Relaxed structures from a DFT study of interstitial H in amorphous InGaZnO4

They can include metastable forms and reference structures, such as a clean host or a free molecule. Learned potentials proposed many of the starting structures, and made any amorphous part.

A periodic cell (Ga24HIn24O96Zn24, charge +1), relaxed in HSE06:
169
Lattice="12.8387 0 0 0 12.8387 0 0 0 12.8387" pbc="T T T"
O 3.621 3.095 0
O 2.433 6.112 0.128
O 12.637 9.411 0.159
In 12.651 12.622 0.197
O 6.665 3.768 0.401
In 6.556 12.226 0.356
O 9.851 6.606 0.47
O 9.915 9.726 0.539
O 7.084 10.003 0.541
Zn 3.069 10.596 0.478
Zn 11.344 2.777 0.624
In 0.803 7.715 0.718
In 8.487 8.228 0.669
In 1.613 2.377 0.866
Ga 5.244 2.755 0.905
O 2.731 8.586 0.933
Zn 9.385 11.583 0.861
O 4.992 6.166 1.048
O 5.436 0.977 1.121
O 1.519 11.694 1.315
O 4.773 11.183 1.404
Zn 8.38 3.607 1.47
O 12.613 1.533 1.601
Ga 3.437 5.232 1.556
O 11.195 11.936 1.563
Zn 11.579 10.006 1.734
Zn 10.888 5.973 1.985
O 7.953 12.301 1.957
O 10.519 4.011 2.071
O 1.947 4.061 2.088
O 12.769 6.655 2.286
Zn 4.227 12.799 2.271
O 2.647 1.241 2.408
O 4.615 3.668 2.472
In 6.22 9.944 2.477
Zn 6.126 6.768 2.624
O 7.635 8.218 2.581
O 7.537 2.357 2.843
O 7.67 5.206 2.777
Ga 3.114 8.209 2.76
Zn 11.676 0.384 2.99
O 2.875 6.367 2.991
Ga 1.698 12.488 2.952
O 4.874 8.467 3.137
Ga 8.275 0.739 3.234
O 1.7 9.069 3.501
O 11.344 9.334 3.534
O 10.116 1.375 3.612
In 3.019 2.859 3.649
In 0.804 5.224 3.601
O 10.129 6.694 3.592
Ga 10.654 3.165 3.686
In 6.337 3.848 3.678
Zn 9.31 8.415 3.719
Zn 12.828 8.129 3.828
O 3.19 11.933 3.965
O 0.339 12.756 4.086
Ga 8.826 5.616 4.163
O 12.36 3.62 4.261
O 5.46 5.787 4.26
O 6.098 10.572 4.422
O 9.374 3.936 4.795
O 2.401 4.453 4.79
Ga 3.642 5.867 4.755
O 8.186 12.679 4.819
Zn 2.239 10.287 4.887
O 4.29 1.962 4.975
O 0.141 6.655 5.051
Zn 5.067 8.988 5.155
O 9.052 9.464 5.247
Zn 4.144 0.04 5.418
O 3.467 7.506 5.489
In 10.992 10.063 5.525
Zn 9.756 0.651 5.725
O 6.676 3.736 5.731
Ga 7.054 11.489 5.675
O 8.264 6.305 5.771
O 10.976 12.072 5.766
O 0.624 10.411 6.016
O 3.668 10.016 6.243
In 0.092 12.432 6.201
In 12.55 3.158 6.266
Ga 8.405 3.321 6.257
In 6.278 6.133 6.331
O 5.847 12.793 6.409
O 10.745 2.294 6.531
O 4.412 5.053 6.485
O 6.172 8.185 6.54
O 0.747 1.474 6.693
In 4.789 2.995 6.666
Zn 8.054 8.786 6.72
Ga 12.781 6.474 6.818
O 8.415 1.578 6.993
O 2.86 12.709 7.005
O 0.639 4.731 7.153
O 11.492 9.006 7.241
H 3.923 5.477 7.266
O 7.375 10.61 7.287
Zn 9.347 6.072 7.393
In 3.012 8.157 7.35
Ga 6.844 0.855 7.671
Ga 3.296 11.1 7.686
O 8.755 4.216 7.841
O 11.255 6.007 7.791
O 0.999 7.642 7.81
Ga 2.09 1.265 7.911
O 3.068 2.797 7.877
Ga 0.243 9.826 7.885
O 6.02 2.436 8.18
O 12.523 11.6 8.25
O 8.852 7.748 8.284
Zn 5.955 9.679 8.283
O 3.276 6.112 8.393
In 9.994 2.293 8.47
O 6.268 5.875 8.513
O 2.091 9.914 8.468
In 2.082 4.478 8.588
O 4.502 8.415 8.857
Zn 10.472 8.801 8.889
O 4.543 11.103 9.006
O 11.934 3.162 9.166
Ga 11.735 4.99 9.242
O 7.088 0.071 9.282
In 6.999 3.946 9.306
Ga 4.792 6.637 9.321
O 10.282 0.51 9.509
O 1.368 0.815 9.535
Ga 11.351 11.872 9.603
Ga 0.854 7.592 9.723
O 0.589 5.719 9.754
O 12.566 9.04 9.771
O 9.99 10.564 9.812
Zn 5.311 12.597 10.024
O 8.682 2.722 10.081
O 7.106 9.38 10.055
In 8.066 11.319 10.107
In 8.053 7.422 10.183
Zn 3.493 9.742 10.183
O 2.18 3.597 10.49
O 5.345 3.87 10.643
O 3.981 1.017 10.661
In 0.143 2.138 10.72
O 10.653 5.231 10.686
O 7.744 5.388 10.794
Ga 2.414 0.07 10.912
O 10.035 8.058 10.857
Ga 3.881 2.871 10.986
O 2.094 8.166 10.956
O 4.557 6.481 11.109
Zn 0.731 10.045 11.277
O 12.109 11.445 11.291
In 9.472 1.256 11.396
Zn 9.166 4.19 11.381
O 2.425 11.129 11.36
O 6.114 11.421 11.367
Zn 10.86 9.785 11.642
In 1.162 5.09 11.732
Ga 10.848 6.694 11.782
Ga 6.213 9.471 11.774
O 11.491 1.282 11.909
O 4.421 9.199 11.879
O 8.575 12.364 12.015
O 1.408 0.97 12.15
In 6.058 5.444 12.149
O 12.639 6.666 12.089
O 7.059 7.646 12.086
Ga 3.509 7.588 12.195
O 0.172 3.481 12.441
O 9.44 2.893 12.783

A periodic cell (Ga24HIn24O96Zn24, charge -1), relaxed in r2SCAN:
169
Lattice="12.8387 0 0 0 12.8387 0 0 0 12.8387" pbc="T T T"
O 2.42 6.119 0.149
O 12.627 9.421 0.141
In 12.692 12.595 0.146
In 6.565 12.243 0.32
O 6.665 3.754 0.421
O 9.815 6.545 0.466
O 9.921 9.699 0.527
O 7.121 10.007 0.503
Zn 3.118 10.589 0.453
Zn 11.341 2.775 0.61
In 0.794 7.717 0.729
In 8.483 8.196 0.65
In 1.609 2.397 0.834
Zn 9.395 11.559 0.825
Ga 5.196 2.772 0.877
O 2.742 8.59 0.997
O 5.449 0.999 1.132
O 4.964 6.197 1.098
O 1.594 11.691 1.264
O 4.819 11.194 1.38
Zn 8.365 3.599 1.519
O 11.21 11.924 1.508
O 12.602 1.537 1.558
Ga 3.399 5.273 1.617
Zn 11.57 9.98 1.732
O 7.984 12.33 1.913
Zn 10.881 6.008 2.012
O 10.479 4.032 2.075
O 1.905 4.085 2.089
O 12.718 6.723 2.311
Zn 4.322 12.817 2.326
O 2.628 1.273 2.368
O 4.557 3.691 2.429
In 6.228 9.921 2.443
O 7.615 8.191 2.569
Zn 6.073 6.73 2.704
O 7.558 5.177 2.838
Zn 11.697 0.38 2.94
O 7.54 2.352 2.918
Ga 3.092 8.213 2.854
Ga 1.782 12.466 2.918
O 2.805 6.376 3.06
Ga 8.323 0.73 3.23
O 4.877 8.453 3.167
O 1.731 9.215 3.523
O 11.249 9.321 3.506
O 10.158 1.398 3.584
In 2.975 2.858 3.649
In 0.774 5.289 3.591
O 10.045 6.685 3.605
Ga 10.655 3.202 3.705
In 6.221 3.77 3.747
Zn 9.306 8.446 3.682
O 3.356 12.086 3.922
Zn 0.033 8.331 4.008
O 0.343 12.624 3.978
Ga 8.729 5.632 4.199
O 12.364 3.637 4.261
O 5.342 5.732 4.336
O 6.175 10.557 4.394
O 9.364 3.965 4.825
O 2.311 4.404 4.836
O 8.363 12.589 4.769
O 4.46 2.105 4.898
Ga 3.557 5.814 4.97
O 0.069 6.702 5.027
Zn 2.147 10.335 5.027
Zn 5.085 9.032 5.134
O 8.937 9.505 5.217
Zn 4.306 0.13 5.409
O 3.35 7.551 5.458
In 10.915 10.024 5.572
Ga 7.234 11.393 5.631
Zn 9.851 0.685 5.696
O 6.662 3.827 5.806
O 8.171 6.34 5.81
O 11.014 12.059 5.761
O 0.305 9.973 5.852
H 1.936 11.773 6.129
In 0.165 12.277 6.125
O 3.734 10.066 6.212
In 12.665 3.122 6.265
Ga 8.383 3.344 6.272
O 6.043 12.769 6.262
In 6.146 6.099 6.418
O 10.83 2.272 6.513
O 6.114 8.183 6.54
O 0.884 1.402 6.572
In 4.744 3.113 6.702
O 4.208 5.138 6.715
Zn 8.032 8.684 6.704
Ga 12.703 6.493 6.79
O 8.45 1.591 6.946
O 0.646 4.782 7.138
O 3.483 0.166 7.284
In 3.049 8.225 7.345
O 11.288 8.88 7.297
O 7.456 10.567 7.312
Zn 9.311 6.052 7.387
Ga 6.857 0.859 7.606
Ga 3.317 11.209 7.626
O 0.939 7.709 7.701
O 11.203 5.943 7.753
Ga 0.16 9.629 7.825
Ga 2.157 1.265 7.88
O 3.049 2.847 7.892
O 8.738 4.209 7.873
O 6.026 2.426 8.159
O 12.513 11.453 8.164
O 8.777 7.692 8.295
Zn 5.979 9.705 8.259
In 10.021 2.269 8.444
In 2.269 4.652 8.409
O 2.1 9.96 8.361
O 6.224 5.917 8.625
O 2.945 6.509 8.844
O 4.566 8.473 8.88
Zn 10.417 8.713 8.971
O 4.572 11.082 8.983
O 11.936 3.138 9.116
O 7.103 0.082 9.23
Ga 11.743 4.973 9.22
In 6.993 3.918 9.334
O 10.288 0.439 9.449
Ga 4.72 6.691 9.378
O 1.357 0.766 9.466
Ga 11.39 11.81 9.542
Ga 1.061 7.532 9.636
O 0.548 5.724 9.732
O 12.644 8.934 9.739
O 10.019 10.518 9.838
Zn 5.309 12.615 9.942
In 8.087 11.309 10.036
O 8.705 2.684 10.081
O 7.122 9.373 10.066
In 7.974 7.356 10.175
Zn 3.534 9.78 10.166
O 2.183 3.639 10.389
O 3.985 1.021 10.618
O 5.329 3.871 10.65
In 0.193 2.16 10.663
O 10.639 5.181 10.668
O 7.753 5.325 10.842
Ga 2.423 0.052 10.854
Ga 3.842 2.878 10.925
O 10.004 8.014 10.872
O 2.081 8.215 11.046
O 4.567 6.514 11.18
Zn 0.765 9.968 11.217
O 12.167 11.413 11.232
O 2.445 11.12 11.317
O 6.097 11.447 11.325
In 9.511 1.21 11.37
Zn 9.179 4.14 11.416
Zn 10.897 9.755 11.645
In 1.189 5.101 11.679
Ga 10.84 6.641 11.778
Ga 6.216 9.498 11.756
O 11.525 1.275 11.854
O 4.419 9.241 11.918
O 8.585 12.325 11.98
O 1.431 0.973 12.098
O 7.02 7.615 12.092
In 6.055 5.457 12.198
O 12.605 6.59 12.172
Ga 3.513 7.616 12.264
O 0.173 3.486 12.407
O 9.43 2.837 12.816
O 3.589 3.08 12.786

A periodic cell (Ga24HIn24O96Zn24, charge -1), relaxed in HSE06:
169
Lattice="12.8387 0 0 0 12.8387 0 0 0 12.8387" pbc="T T T"
O 2.433 6.116 0.124
O 12.633 9.401 0.145
In 12.695 12.61 0.154
In 6.567 12.244 0.346
O 6.663 3.758 0.417
O 9.843 6.592 0.47
O 9.913 9.722 0.528
O 7.114 10.019 0.52
Zn 3.106 10.593 0.462
Zn 11.35 2.789 0.607
In 0.798 7.704 0.729
In 8.493 8.218 0.658
In 1.613 2.4 0.835
Zn 9.403 11.586 0.83
Ga 5.205 2.768 0.88
O 2.735 8.579 0.982
O 5.455 0.998 1.129
O 4.976 6.169 1.085
O 1.587 11.708 1.276
O 4.819 11.193 1.38
Zn 8.367 3.59 1.505
O 11.223 11.932 1.503
O 12.609 1.548 1.553
Ga 3.403 5.277 1.603
Zn 11.573 9.99 1.729
O 7.994 12.356 1.913
Zn 10.879 6.002 2.015
O 10.491 4.023 2.08
O 1.924 4.088 2.075
O 12.737 6.7 2.304
Zn 4.318 12.82 2.32
O 2.62 1.29 2.37
O 4.58 3.675 2.438
In 6.214 9.91 2.442
O 7.62 8.198 2.558
Zn 6.081 6.729 2.69
O 7.58 5.182 2.839
Ga 3.091 8.207 2.839
Zn 11.705 0.39 2.934
O 7.545 2.355 2.91
Ga 1.781 12.485 2.928
O 2.816 6.374 3.043
Ga 8.326 0.74 3.239
O 4.87 8.453 3.154
O 1.726 9.188 3.519
O 11.264 9.313 3.502
O 10.161 1.396 3.593
In 2.995 2.866 3.638
In 0.785 5.274 3.586
O 10.052 6.668 3.612
Ga 10.656 3.198 3.708
In 6.248 3.792 3.728
Zn 9.319 8.431 3.681
O 3.358 12.104 3.906
Zn 0.027 8.29 3.99
O 0.344 12.645 3.983
Ga 8.743 5.617 4.21
O 12.364 3.634 4.264
O 5.354 5.733 4.317
O 6.176 10.546 4.382
O 9.365 3.948 4.827
O 2.32 4.41 4.805
O 8.338 12.603 4.777
O 4.401 2.091 4.932
Ga 3.57 5.813 4.953
O 0.076 6.671 5.029
Zn 2.121 10.296 5.038
Zn 5.079 9.025 5.136
O 8.979 9.458 5.227
Zn 4.255 0.137 5.433
O 3.345 7.54 5.462
In 10.925 10.017 5.573
Ga 7.184 11.422 5.627
Zn 9.851 0.668 5.708
O 6.661 3.795 5.775
O 8.171 6.3 5.819
O 11.021 12.046 5.77
O 0.293 9.967 5.871
H 1.93 11.791 6.076
In 0.166 12.27 6.125
O 3.717 10.054 6.216
In 12.66 3.103 6.252
Ga 8.376 3.34 6.273
O 6.017 12.792 6.27
In 6.147 6.083 6.402
O 10.83 2.274 6.53
O 6.114 8.15 6.514
O 0.858 1.392 6.603
In 4.744 3.114 6.696
O 4.224 5.123 6.672
Zn 8.012 8.686 6.692
Ga 12.723 6.456 6.79
O 8.453 1.589 6.954
O 0.644 4.743 7.148
O 3.435 0.129 7.305
In 3.041 8.201 7.343
O 11.278 8.918 7.321
O 7.414 10.555 7.269
Zn 9.308 6.053 7.406
Ga 6.858 0.866 7.608
Ga 3.312 11.178 7.64
O 11.213 5.934 7.747
O 0.933 7.69 7.703
Ga 0.149 9.637 7.837
Ga 2.145 1.266 7.893
O 3.048 2.841 7.886
O 8.732 4.201 7.871
O 6.032 2.438 8.145
O 12.519 11.464 8.182
O 8.758 7.689 8.316
Zn 5.976 9.711 8.277
In 10.018 2.278 8.447
In 2.259 4.63 8.42
O 2.094 9.933 8.355
O 6.193 5.865 8.587
O 2.96 6.475 8.813
O 4.566 8.453 8.856
Zn 10.38 8.753 8.968
O 4.558 11.065 9.001
O 7.088 0.056 9.216
O 11.911 3.15 9.163
Ga 11.743 4.984 9.226
In 6.984 3.925 9.325
Ga 4.725 6.673 9.354
O 10.311 0.471 9.467
O 1.354 0.794 9.488
Ga 1.048 7.536 9.628
Ga 11.388 11.824 9.55
O 0.55 5.727 9.735
O 12.654 8.943 9.746
O 9.999 10.554 9.851
Zn 5.301 12.6 9.956
O 8.699 2.691 10.075
O 7.13 9.396 10.084
In 8.077 11.335 10.097
In 8.001 7.387 10.21
Zn 3.521 9.756 10.167
O 2.203 3.653 10.394
O 3.977 1.018 10.623
In 0.178 2.158 10.676
O 5.341 3.855 10.659
O 10.632 5.226 10.662
O 7.735 5.352 10.826
Ga 2.414 0.06 10.866
Ga 3.848 2.874 10.934
O 10.018 8.038 10.878
O 2.104 8.21 11.011
O 4.595 6.527 11.162
Zn 0.76 9.975 11.22
O 12.159 11.423 11.245
O 2.437 11.127 11.32
In 9.521 1.241 11.37
Zn 9.176 4.164 11.381
O 6.117 11.461 11.35
In 1.197 5.1 11.671
Zn 10.897 9.777 11.652
Ga 10.859 6.668 11.781
Ga 6.219 9.504 11.771
O 11.525 1.28 11.868
O 4.427 9.235 11.914
O 8.59 12.371 11.989
O 1.426 0.979 12.108
O 7.045 7.639 12.102
In 6.049 5.441 12.181
O 12.623 6.589 12.166
Ga 3.515 7.613 12.237
O 0.192 3.49 12.397
O 9.443 2.871 12.791
O 3.6 3.069 12.792

A periodic cell (Ga24HIn24O96Zn24, charge -1), relaxed in r2SCAN:
169
Lattice="12.8387 0 0 0 12.8387 0 0 0 12.8387" pbc="T T T"
O 12.603 9.336 0.135
In 12.651 12.623 0.143
O 2.42 6.08 0.173
In 6.801 12.374 0.286
O 6.721 3.813 0.508
O 9.806 6.628 0.501
O 9.907 9.767 0.544
Zn 2.787 10.588 0.476
O 5.338 1.038 0.603
Zn 11.351 2.773 0.575
In 0.779 7.63 0.708
In 8.472 8.285 0.749
O 6.992 10.136 0.681
Zn 9.525 11.654 0.731
In 1.634 2.373 0.822
Ga 5.215 2.816 0.789
O 2.689 8.58 0.978
O 4.96 6.219 1.126
H 4.101 11.264 1.224
O 1.324 11.617 1.363
O 8.427 0.171 1.471
O 12.616 1.571 1.537
Zn 8.404 3.263 1.478
Ga 3.415 5.218 1.609
O 11.267 11.937 1.568
Zn 11.648 10.022 1.725
Zn 4.35 12.79 1.928
O 10.421 3.978 2.043
Zn 10.813 5.947 2.018
O 1.915 4.013 2.12
O 2.736 1.134 2.324
O 12.696 6.649 2.317
O 4.576 3.661 2.418
O 6.121 12.2 2.583
Zn 6.059 6.831 2.728
O 7.671 8.323 2.681
In 6.319 10.057 2.702
Ga 3.087 8.18 2.806
O 7.381 2.301 2.916
O 7.529 5.392 2.872
Zn 11.696 0.464 2.961
Ga 1.754 12.42 2.958
Ga 7.61 0.467 3.107
O 2.833 6.336 3.06
O 4.861 8.538 3.13
O 1.656 9.043 3.514
O 11.297 9.371 3.528
In 3.008 2.777 3.618
In 0.794 5.233 3.615
O 10.099 6.716 3.641
O 10.271 1.45 3.744
Ga 10.622 3.225 3.722
In 6.29 3.908 3.67
Zn 9.37 8.49 3.745
Zn 12.767 8.133 3.812
O 3.143 11.785 4.02
O 0.38 12.816 4.07
Ga 8.719 5.735 4.234
O 12.308 3.724 4.306
O 5.338 5.774 4.382
O 9.261 4.017 4.748
O 6.232 10.282 4.734
O 8.158 12.519 4.678
O 2.349 4.341 4.819
O 4.31 1.896 4.942
Zn 2.217 10.234 4.919
Ga 3.548 5.774 4.96
O 0.118 6.686 5.041
Zn 5.02 8.861 5.24
O 9.048 9.471 5.337
Zn 4.168 12.795 5.343
Zn 9.714 0.671 5.478
O 3.431 7.508 5.508
In 11.012 10.075 5.581
O 6.645 3.785 5.761
Ga 7.144 11.415 5.8
O 8.157 6.399 5.868
O 10.927 12.096 5.869
O 0.556 10.348 5.976
Ga 8.414 3.295 6.234
In 0.102 12.417 6.162
In 12.488 3.239 6.327
O 3.663 9.999 6.283
O 5.843 12.694 6.419
O 10.607 2.47 6.5
In 6.133 6.041 6.463
In 4.748 3.034 6.615
O 0.615 1.493 6.748
O 4.153 5.049 6.724
O 6.117 8.143 6.717
Zn 8.037 8.626 6.709
Ga 12.686 6.561 6.804
O 8.357 1.512 6.893
O 2.763 12.668 6.939
O 0.651 4.823 7.144
O 11.51 8.832 7.187
In 3.082 8.168 7.405
Zn 9.268 6.018 7.461
O 7.524 10.609 7.491
Ga 6.777 0.872 7.655
O 1.007 7.712 7.694
Ga 3.304 11.119 7.707
O 3.053 2.708 7.817
O 11.191 5.954 7.761
Ga 2.027 1.232 7.884
O 8.641 4.193 7.857
Ga 0.277 9.703 7.862
O 5.957 2.436 8.172
O 12.587 11.507 8.205
In 2.364 4.598 8.276
Zn 5.986 9.647 8.342
In 9.951 2.222 8.438
O 8.834 7.71 8.354
O 2.132 9.901 8.515
O 6.15 5.837 8.62
O 2.963 6.458 8.869
Zn 10.581 8.627 8.894
O 4.557 8.464 8.974
O 4.57 11.142 9.014
O 11.881 3.131 9.109
Ga 11.737 4.975 9.234
O 7.082 0.101 9.279
In 6.958 3.921 9.346
O 10.215 0.365 9.396
Ga 4.726 6.67 9.437
O 1.314 0.74 9.504
Ga 11.417 11.807 9.545
Ga 1.09 7.499 9.622
In 8.236 11.279 9.645
O 0.528 5.723 9.734
O 12.645 8.896 9.705
O 10.122 10.433 9.668
O 8.666 2.659 10.07
O 7.133 9.482 10.149
Zn 5.347 12.616 10.096
Zn 3.541 9.788 10.243
O 2.233 3.65 10.302
In 8.051 7.477 10.275
O 3.928 1.033 10.532
In 0.179 2.156 10.642
O 10.599 5.204 10.656
O 5.405 3.792 10.764
O 7.753 5.399 10.843
Ga 2.418 0.03 10.868
Ga 3.852 2.875 10.922
O 10.078 8.03 10.883
O 2.042 8.144 11.091
O 4.578 6.448 11.226
Zn 0.701 9.904 11.219
In 9.466 1.146 11.343
O 2.359 11.091 11.348
O 12.107 11.373 11.26
Zn 9.151 4.139 11.37
In 1.249 5.072 11.627
Zn 10.838 9.757 11.631
O 5.825 11.499 11.567
O 8.633 12.15 11.741
O 11.506 1.24 11.797
Ga 10.837 6.627 11.815
Ga 6.191 9.638 11.845
O 4.426 9.178 11.92
O 1.44 0.938 12.124
O 12.585 6.458 12.222
O 7.051 7.716 12.165
In 6.131 5.511 12.263
Ga 3.525 7.583 12.287
O 0.208 3.459 12.357
O 9.458 2.805 12.726
O 3.546 3.182 12.78

A periodic cell (Ga24HIn24O96Zn24, charge -1), relaxed in HSE06:
169
Lattice="12.8387 0 0 0 12.8387 0 0 0 12.8387" pbc="T T T"
O 2.429 6.08 0.145
O 12.613 9.33 0.153
In 12.65 12.633 0.155
In 6.798 12.357 0.29
O 6.713 3.796 0.494
O 9.831 6.667 0.507
Zn 2.753 10.588 0.486
O 5.351 1.019 0.606
Zn 11.358 2.781 0.58
O 9.895 9.787 0.553
In 0.777 7.622 0.712
O 6.965 10.143 0.692
Zn 9.532 11.683 0.74
In 1.637 2.376 0.819
Ga 5.22 2.794 0.798
In 8.48 8.297 0.752
O 2.68 8.567 0.967
O 4.975 6.18 1.113
H 4.098 11.256 1.204
O 1.317 11.64 1.376
O 8.395 0.159 1.486
O 12.63 1.58 1.537
Zn 8.391 3.217 1.459
Ga 3.418 5.218 1.592
O 11.273 11.946 1.571
Zn 11.638 10.028 1.734
Zn 4.341 12.782 1.925
O 10.435 3.972 2.046
Zn 10.809 5.944 2.023
O 1.934 4.014 2.104
O 2.734 1.148 2.328
O 12.712 6.639 2.317
O 4.593 3.643 2.42
O 6.099 12.182 2.595
Zn 6.057 6.818 2.719
O 7.682 8.332 2.667
In 6.313 10.044 2.706
Ga 3.092 8.17 2.794
O 7.367 2.289 2.914
O 7.53 5.388 2.887
Zn 11.707 0.475 2.964
O 2.845 6.332 3.042
Ga 1.749 12.445 2.968
Ga 7.573 0.452 3.114
O 4.862 8.529 3.119
O 1.672 9.027 3.522
O 11.313 9.361 3.545
In 3.029 2.784 3.606
In 0.807 5.225 3.599
O 10.092 6.701 3.647
Ga 10.629 3.23 3.727
In 6.299 3.907 3.662
O 10.289 1.459 3.755
Zn 12.783 8.117 3.829
Zn 9.37 8.475 3.752
O 3.13 11.799 4.023
O 0.381 12.83 4.082
Ga 8.721 5.718 4.244
O 12.318 3.729 4.302
O 5.341 5.764 4.379
O 6.231 10.267 4.73
O 8.136 12.514 4.681
O 9.266 4.005 4.754
O 2.356 4.341 4.788
Zn 2.21 10.244 4.916
O 4.287 1.901 4.955
Ga 3.557 5.763 4.955
O 0.135 6.652 5.044
Zn 5.016 8.849 5.249
O 9.053 9.448 5.342
Zn 4.151 12.808 5.362
Zn 9.702 0.666 5.467
O 3.431 7.486 5.521
In 10.991 10.086 5.575
O 6.642 3.769 5.74
Ga 7.12 11.408 5.8
O 8.154 6.367 5.875
O 10.923 12.096 5.855
O 0.56 10.379 5.986
Ga 8.401 3.303 6.236
In 0.08 12.425 6.165
In 12.514 3.213 6.299
O 3.65 9.98 6.287
O 5.852 12.706 6.416
O 10.641 2.481 6.52
In 6.131 6.03 6.454
In 4.758 3.023 6.612
O 0.635 1.48 6.745
O 4.161 5.022 6.702
O 6.122 8.117 6.707
Zn 8.03 8.632 6.725
Ga 12.74 6.481 6.804
O 8.377 1.523 6.885
O 2.786 12.664 6.969
O 0.682 4.767 7.155
O 11.486 8.924 7.212
In 3.053 8.155 7.4
Zn 9.287 6.02 7.458
O 7.497 10.597 7.483
Ga 6.801 0.874 7.645
O 11.218 5.932 7.744
O 0.982 7.699 7.692
Ga 3.29 11.096 7.708
O 3.075 2.692 7.825
Ga 2.037 1.227 7.891
O 8.641 4.194 7.853
Ga 0.256 9.738 7.863
O 5.986 2.442 8.15
O 12.58 11.539 8.222
In 2.397 4.575 8.279
Zn 5.97 9.636 8.34
In 9.963 2.252 8.435
O 8.84 7.699 8.372
O 2.109 9.887 8.502
O 6.127 5.807 8.598
O 2.969 6.438 8.838
O 4.536 8.453 8.946
Zn 10.553 8.679 8.896
O 4.545 11.129 9.021
O 11.866 3.149 9.164
Ga 11.734 4.987 9.249
O 7.077 0.091 9.263
In 6.956 3.925 9.336
O 10.264 0.429 9.413
Ga 4.722 6.665 9.414
O 1.321 0.773 9.52
Ga 1.056 7.518 9.614
Ga 11.397 11.825 9.553
O 0.519 5.742 9.741
O 12.633 8.918 9.708
O 10.081 10.48 9.682
In 8.178 11.271 9.712
O 8.668 2.675 10.06
O 7.125 9.455 10.141
Zn 5.334 12.606 10.087
Zn 3.523 9.776 10.239
O 2.266 3.681 10.302
In 8.07 7.48 10.293
O 3.927 1.028 10.552
In 0.154 2.146 10.657
O 10.583 5.251 10.653
O 5.41 3.789 10.755
O 7.733 5.415 10.841
Ga 2.408 0.04 10.878
Ga 3.858 2.873 10.927
O 10.079 8.057 10.896
O 2.049 8.149 11.056
O 4.599 6.469 11.208
Zn 0.683 9.918 11.222
In 9.479 1.171 11.328
O 2.344 11.101 11.349
O 12.088 11.386 11.272
Zn 9.15 4.157 11.353
O 5.912 11.483 11.524
In 1.252 5.076 11.612
Zn 10.819 9.788 11.641
O 11.504 1.246 11.828
Ga 10.85 6.658 11.82
O 8.649 12.191 11.751
O 4.425 9.177 11.909
Ga 6.193 9.613 11.852
O 1.431 0.94 12.133
In 6.108 5.476 12.241
O 12.596 6.463 12.22
O 7.075 7.742 12.17
O 0.229 3.462 12.343
Ga 3.512 7.588 12.253
O 9.463 2.818 12.711
O 3.56 3.163 12.783
